Relaxed structures: Ti4C3O

One point defect at a time was put into Ti4C3O: Ti vacancy (next to 3 C and 3 O); Ti vacancy (next to 6 C); N interstitial. The perfect cell has 32 atoms. Its lattice was held, and the atoms relaxed.

A neutral Ti vacancy (next to 3 C and 3 O) in Ti4C3O (R-3m), 32-atom cell, relaxed in r2SCAN (VASP):
{"group": "R3m", "cell": {"a": 6.133, "c": 29.92}, "sites": [["C", "3a", 0, 0, 0.2485], ["C", "3a", 0, 0, 0.7518], ["C", "3a", 0, 0, 0.9992], ["C", "9b", 0.0007, 0.5004, 0.0003], ["C", "9b", 0.0098, 0.5049, 0.2491], ["C", "9b", 0.1685, 0.3369, 0.0848], ["O", "3a", 0, 0, 0.5011], ["O", "9b", 0.1765, 0.353, 0.8296], ["Ti", "3a", 0, 0, 0.1217], ["Ti", "3a", 0, 0, 0.374], ["Ti", "3a", 0, 0, 0.6269], ["Ti", "9b", 0.0045, 0.5022, 0.6251], ["Ti", "9b", 0.1669, 0.3337, 0.7074], ["Ti", "9b", 0.1698, 0.3397, 0.4562], ["Ti", "9b", 0.1701, 0.3401, 0.2134]]}

A neutral Ti vacancy (next to 3 C and 3 O) in Ti4C3O (R-3m), 32-atom cell, relaxed in PBEsol (Quantum ESPRESSO):
{"group": "R3m", "cell": {"a": 6.083, "c": 29.595}, "sites": [["C", "3a", 0, 0, 0.2488], ["C", "3a", 0, 0, 0.7515], ["C", "3a", 0, 0, 0.9993], ["C", "9b", 0.0004, 0.5002, 0.0002], ["C", "9b", 0.0073, 0.5037, 0.249], ["C", "9b", 0.1685, 0.3369, 0.0846], ["O", "3a", 0, 0, 0.501], ["O", "9b", 0.1757, 0.3514, 0.8299], ["Ti", "3a", 0, 0, 0.1218], ["Ti", "3a", 0, 0, 0.3742], ["Ti", "3a", 0, 0, 0.6268], ["Ti", "9b", 0.0039, 0.5019, 0.6251], ["Ti", "9b", 0.1669, 0.3337, 0.7076], ["Ti", "9b", 0.1697, 0.3394, 0.4564], ["Ti", "9b", 0.1698, 0.3395, 0.213]]}

A neutral Ti vacancy (next to 6 C) in Ti4C3O (R-3m), 32-atom cell, relaxed in r2SCAN (VASP):
{"group": "R3m", "cell": {"a": 6.133, "c": 29.92}, "sites": [["C", "3a", 0, 0, 0.2492], ["C", "3a", 0, 0, 0.7507], ["C", "3a", 0, 0, 0.9993], ["C", "9b", 0.0007, 0.5003, 0.752], ["C", "9b", 0.0095, 0.5048, 0.0013], ["C", "9b", 0.1711, 0.3421, 0.5799], ["O", "3a", 0, 0, 0.5008], ["O", "9b", 0.1671, 0.3342, 0.832], ["Ti", "3a", 0, 0, 0.1203], ["Ti", "3a", 0, 0, 0.3738], ["Ti", "3a", 0, 0, 0.8788], ["Ti", "9b", 0.0067, 0.5034, 0.3722], ["Ti", "9b", 0.1673, 0.3346, 0.4544], ["Ti", "9b", 0.168, 0.3359, 0.9605], ["Ti", "9b", 0.1714, 0.3427, 0.2146]]}

A neutral Ti vacancy (next to 6 C) in Ti4C3O (R-3m), 32-atom cell, relaxed in PBEsol (Quantum ESPRESSO):
{"group": "R3m", "cell": {"a": 6.083, "c": 29.595}, "sites": [["C", "3a", 0, 0, 0.2505], ["C", "3a", 0, 0, 0.4995], ["C", "3a", 0, 0, 0.7494], ["C", "9b", 0.0002, 0.5001, 0.2514], ["C", "9b", 0.0068, 0.5034, 0.5009], ["C", "9b", 0.1703, 0.3406, 0.0805], ["O", "3a", 0, 0, 0.0006], ["O", "9b", 0.1672, 0.3344, 0.3322], ["Ti", "3a", 0, 0, 0.3788], ["Ti", "3a", 0, 0, 0.6206], ["Ti", "3a", 0, 0, 0.874], ["Ti", "9b", 0.0055, 0.5028, 0.8726], ["Ti", "9b", 0.1673, 0.3346, 0.9547], ["Ti", "9b", 0.1678, 0.3356, 0.4602], ["Ti", "9b", 0.1712, 0.3423, 0.7142]]}

A neutral N interstitial in Ti4C3O (R-3m), 32-atom cell, relaxed in r2SCAN (VASP):
{"group": "R3m", "cell": {"a": 6.133, "c": 29.92}, "sites": [["C", "3a", 0, 0, 0.2514], ["C", "3a", 0, 0, 0.7484], ["C", "3a", 0, 0, 0], ["C", "9b", 0.0011, 0.5005, 0.9997], ["C", "9b", 0.0042, 0.5021, 0.7513], ["C", "9b", 0.1672, 0.3345, 0.582], ["N", "3a", 0, 0, 0.204], ["O", "3a", 0, 0, 0.503], ["O", "9b", 0.0428, 0.5214, 0.4949], ["Ti", "3a", 0, 0, 0.1225], ["Ti", "3a", 0, 0, 0.3735], ["Ti", "3a", 0, 0, 0.6276], ["Ti", "3a", 0, 0, 0.878], ["Ti", "9b", 0.0024, 0.5012, 0.6268], ["Ti", "9b", 0.1676, 0.3352, 0.7066], ["Ti", "9b", 0.1718, 0.3436, 0.4523], ["Ti", "9b", 0.1768, 0.3536, 0.2123]]}

A neutral N interstitial in Ti4C3O (R-3m), 32-atom cell, relaxed in PBEsol (Quantum ESPRESSO):
{"group": "R3m", "cell": {"a": 6.083, "c": 29.595}, "sites": [["C", "3a", 0, 0, 0], ["C", "3a", 0, 0, 0.2508], ["C", "3a", 0, 0, 0.7482], ["C", "9b", 0.0013, 0.5006, 0.9998], ["C", "9b", 0.0046, 0.5023, 0.7511], ["C", "9b", 0.1669, 0.3338, 0.5825], ["N", "3a", 0, 0, 0.2031], ["O", "3a", 0, 0, 0.5025], ["O", "9b", 0.0434, 0.5217, 0.4952], ["Ti", "3a", 0, 0, 0.1233], ["Ti", "3a", 0, 0, 0.3737], ["Ti", "3a", 0, 0, 0.6274], ["Ti", "3a", 0, 0, 0.878], ["Ti", "9b", 0.0024, 0.5012, 0.6266], ["Ti", "9b", 0.1677, 0.3353, 0.7068], ["Ti", "9b", 0.1713, 0.3426, 0.4526], ["Ti", "9b", 0.1773, 0.3546, 0.2119]]}
